Relaxed structures: Pnma Sn2S3(001) on Fm-3m ZrO2(111)

2 cells of Sn2S3(001) on 6 of ZrO2(111), with [010] along [10-1]; the film is strained by +4.2% and −4.3% in the plane and +0.3% along its normal. The learned potential PET-MAD placed the film on the substrate, for up to three pairs of terminations. DFT then relaxed up to 6 Å on each side of the interface, with the rest of the substrate held and the rest of the film rigid, and the same atoms of each slab alone.

The interface (84 O, 48 S, 32 Sn and 42 Zr atoms), relaxed in r2SCAN+rVV10:
206
Lattice="3.5926 0 0 0 18.6677 0 0 0 61.44" pbc="T T F"
O 0.003 2.074 6.51
O 1.799 5.186 6.51
O 0.003 8.297 6.51
O 1.799 11.408 6.51
O 0.003 14.52 6.51
O 1.799 17.631 6.51
Zr 1.795 3.103 7.305
Zr 3.591 6.214 7.305
Zr 1.795 9.326 7.305
Zr 3.591 12.437 7.305
Zr 1.795 15.548 7.305
Zr 3.591 18.66 7.305
O 1.798 1.035 8.044
O 0.002 4.146 8.044
O 1.798 7.258 8.044
O 0.002 10.369 8.044
O 1.798 13.48 8.044
O 0.002 16.591 8.044
O 1.797 3.109 9.452
O 0.001 6.221 9.452
O 1.797 9.332 9.452
O 0.001 12.443 9.452
O 1.797 15.554 9.452
O 0.001 18.666 9.452
Zr 1.792 1.035 10.198
Zr 3.588 4.146 10.198
Zr 1.792 7.257 10.198
Zr 3.588 10.369 10.198
Zr 1.792 13.48 10.198
Zr 3.588 16.591 10.198
O 0.001 2.072 10.927
O 1.797 5.184 10.927
O 0.001 8.295 10.927
O 1.797 11.406 10.927
O 0.001 14.518 10.927
O 1.797 17.629 10.927
O 1.796 1.037 12.397
O 0 4.148 12.397
O 1.796 7.26 12.397
O 0 10.371 12.397
O 1.796 13.482 12.397
O 0 16.593 12.397
Zr 0 2.074 13.13
Zr 1.796 5.186 13.13
Zr 0 8.297 13.13
Zr 1.796 11.408 13.13
Zr 0 14.519 13.13
Zr 1.796 17.631 13.13
O 0 0 13.863
O 1.796 3.111 13.863
O 0 6.223 13.863
O 1.796 9.334 13.863
O 0 12.445 13.863
O 1.796 15.556 13.863
O 0 2.074 15.33
O 1.796 5.186 15.33
O 0 8.297 15.33
O 1.796 11.408 15.33
O 0 14.519 15.33
O 1.796 17.631 15.33
Zr 0 0 16.063
Zr 1.796 3.111 16.063
Zr 0 6.223 16.063
Zr 1.796 9.334 16.063
Zr 0 12.445 16.063
Zr 1.796 15.556 16.063
O 1.796 1.037 16.797
O 0 4.148 16.797
O 1.796 7.26 16.797
O 0 10.371 16.797
O 1.796 13.482 16.797
O 0 16.593 16.797
O 0 0 18.263
O 1.796 3.111 18.263
O 0 6.223 18.263
O 1.796 9.334 18.263
O 0 12.445 18.263
O 1.796 15.556 18.263
Zr 1.796 1.037 18.997
Zr 0 4.148 18.997
Zr 1.796 7.26 18.997
Zr 0 10.371 18.997
Zr 1.796 13.482 18.997
Zr 0 16.593 18.997
O 0 2.074 19.73
O 1.796 5.186 19.73
O 0 8.297 19.73
O 1.796 11.408 19.73
O 0 14.519 19.73
O 1.796 17.631 19.73
O 1.761 0.998 21.166
O 0 4.136 21.188
O 0.035 10.332 21.166
O 1.797 13.47 21.188
O 1.836 7.326 21.257
O 3.552 16.66 21.257
Zr 3.563 2.102 21.926
Zr 0.04 8.325 21.927
Zr 1.825 11.435 21.925
Zr 1.755 17.658 21.928
Zr 1.835 5.145 21.954
Zr 3.552 14.479 21.955
O 1.757 3.04 22.648
O 0.066 6.171 22.64
O 0.041 12.373 22.647
O 1.729 15.505 22.64
O 3.53 0.143 22.769
O 1.859 9.477 22.77
O 0.092 8.232 24.013
O 1.705 17.566 24.013
O 1.94 5.095 24.077
O 3.446 14.427 24.077
O 3.533 2.323 24.279
O 1.858 11.658 24.28
Zr 0.085 6.255 24.774
Zr 1.88 9.293 24.85
Zr 1.712 15.589 24.774
Zr 3.508 18.628 24.849
Zr 1.682 3.097 24.964
Zr 0.117 12.429 24.965
O 1.701 0.905 25.492
O 0.097 10.239 25.493
O 1.903 7.278 25.57
O 3.485 16.612 25.569
O 0.33 4.495 25.889
O 1.46 13.832 25.891
S 2.433 2.812 27.676
S 2.947 12.144 27.675
Sn 0.611 4.616 28.199
Sn 1.177 13.949 28.2
S 1.037 9.275 29.166
S 0.751 18.611 29.166
Sn 2.518 1.589 29.989
Sn 2.864 10.922 29.988
S 0.715 3.192 30.708
S 2.72 6.399 30.665
S 1.073 12.524 30.71
S 2.664 15.733 30.665
Sn 0.951 7.992 31.451
Sn 0.839 17.326 31.451
S 2.608 0.324 32.235
S 2.773 9.657 32.234
Sn 2.693 5.141 33.105
Sn 2.693 14.474 33.105
S 0.896 6.901 33.749
S 0.896 16.235 33.749
S 0.875 2.244 34.737
S 0.875 11.578 34.737
Sn 2.673 0.49 35.388
Sn 2.673 9.824 35.388
S 2.671 5.034 36.268
S 2.671 14.367 36.268
Sn 0.878 3.366 37.024
Sn 0.878 12.7 37.024
S 0.878 7.963 37.73
S 0.878 17.297 37.73
S 2.675 1.776 37.834
S 2.675 11.109 37.834
Sn 2.677 6.367 38.531
Sn 2.677 15.701 38.531
S 0.882 4.703 39.289
S 0.882 14.037 39.289
Sn 0.888 9.248 40.172
Sn 0.888 18.582 40.172
S 2.684 7.487 40.819
S 2.684 16.821 40.819
S 2.707 2.806 41.808
S 2.707 12.14 41.808
Sn 0.91 4.559 42.463
Sn 0.91 13.893 42.463
S 0.912 0.013 43.332
S 0.912 9.347 43.332
Sn 2.706 1.678 44.094
Sn 2.706 11.011 44.094
S 2.705 6.422 44.8
S 2.705 15.756 44.8
S 0.908 3.268 44.907
S 0.908 12.602 44.907
Sn 0.907 8.018 45.604
Sn 0.907 17.352 45.604
S 2.702 0.347 46.364
S 2.702 9.681 46.364
Sn 2.693 5.141 47.248
Sn 2.693 14.474 47.248
S 0.896 6.901 47.893
S 0.896 16.235 47.893
S 0.875 2.244 48.88
S 0.875 11.578 48.88
Sn 2.673 0.49 49.531
Sn 2.673 9.824 49.531
S 2.674 5.021 50.417
S 2.674 14.355 50.417
Sn 0.879 3.353 51.18
Sn 0.879 12.687 51.18
S 2.673 1.738 51.945
S 0.879 7.877 51.934
S 2.673 11.072 51.945
S 0.879 17.211 51.934
Sn 2.678 6.229 52.736
Sn 2.678 15.563 52.736
S 0.881 4.57 53.469
S 0.881 13.904 53.469
Sn 0.881 9.121 54.255
Sn 0.881 18.455 54.255
S 2.674 7.405 54.988
S 2.674 16.739 54.988

The strained slab of Pnma Sn2S3(001) alone (48 S and 32 Sn atoms), relaxed in r2SCAN+rVV10:
80
Lattice="3.5926 0 0 0 18.6677 0 0 0 40.96" pbc="T T F"
S 2.691 2.668 6.81
S 2.69 12.002 6.81
Sn 0.895 4.384 7.541
Sn 0.893 13.719 7.54
S 0.894 9.179 8.331
S 0.894 18.512 8.33
Sn 2.69 1.505 9.061
Sn 2.69 10.84 9.061
S 2.693 6.354 9.832
S 2.692 15.687 9.832
S 0.894 3.143 9.871
S 0.894 12.479 9.87
Sn 0.896 7.965 10.617
Sn 0.895 17.298 10.616
S 2.69 0.309 11.378
S 2.691 9.644 11.378
Sn 2.695 5.115 12.267
Sn 2.695 14.449 12.267
S 0.899 6.875 12.912
S 0.899 16.209 12.912
S 0.878 2.219 13.899
S 0.878 11.552 13.899
Sn 2.676 0.465 14.55
Sn 2.676 9.799 14.55
S 2.673 5.008 15.43
S 2.673 14.342 15.43
Sn 0.88 3.34 16.186
Sn 0.88 12.674 16.186
S 0.88 7.938 16.892
S 0.88 17.272 16.892
S 2.677 1.75 16.997
S 2.677 11.084 16.997
Sn 2.679 6.341 17.694
Sn 2.679 15.675 17.694
S 0.884 4.678 18.451
S 0.884 14.012 18.451
Sn 0.891 9.222 19.334
Sn 0.891 18.556 19.334
S 2.686 7.461 19.982
S 2.686 16.795 19.982
S 2.71 2.78 20.97
S 2.71 12.114 20.97
Sn 0.912 4.533 21.625
Sn 0.912 13.867 21.625
S 0.914 9.321 22.494
S 0.914 18.655 22.494
Sn 2.708 1.652 23.257
Sn 2.708 10.986 23.257
S 2.707 6.397 23.962
S 2.707 15.73 23.962
S 0.91 3.243 24.069
S 0.91 12.577 24.069
Sn 0.909 7.993 24.766
Sn 0.909 17.326 24.766
S 2.704 0.322 25.526
S 2.704 9.656 25.526
Sn 2.695 5.115 26.41
Sn 2.695 14.449 26.41
S 0.899 6.875 27.055
S 0.899 16.209 27.055
S 0.878 2.219 28.042
S 0.878 11.552 28.042
Sn 2.676 0.465 28.693
Sn 2.676 9.799 28.693
S 2.676 4.996 29.579
S 2.676 14.33 29.579
Sn 0.882 3.327 30.342
Sn 0.882 12.661 30.342
S 2.675 1.712 31.107
S 0.882 7.851 31.096
S 2.675 11.046 31.107
S 0.882 17.185 31.096
Sn 2.68 6.204 31.898
Sn 2.68 15.537 31.898
S 0.884 4.544 32.631
S 0.884 13.878 32.631
Sn 0.883 9.095 33.418
Sn 0.883 18.429 33.418
S 2.676 7.38 34.15
S 2.676 16.714 34.15
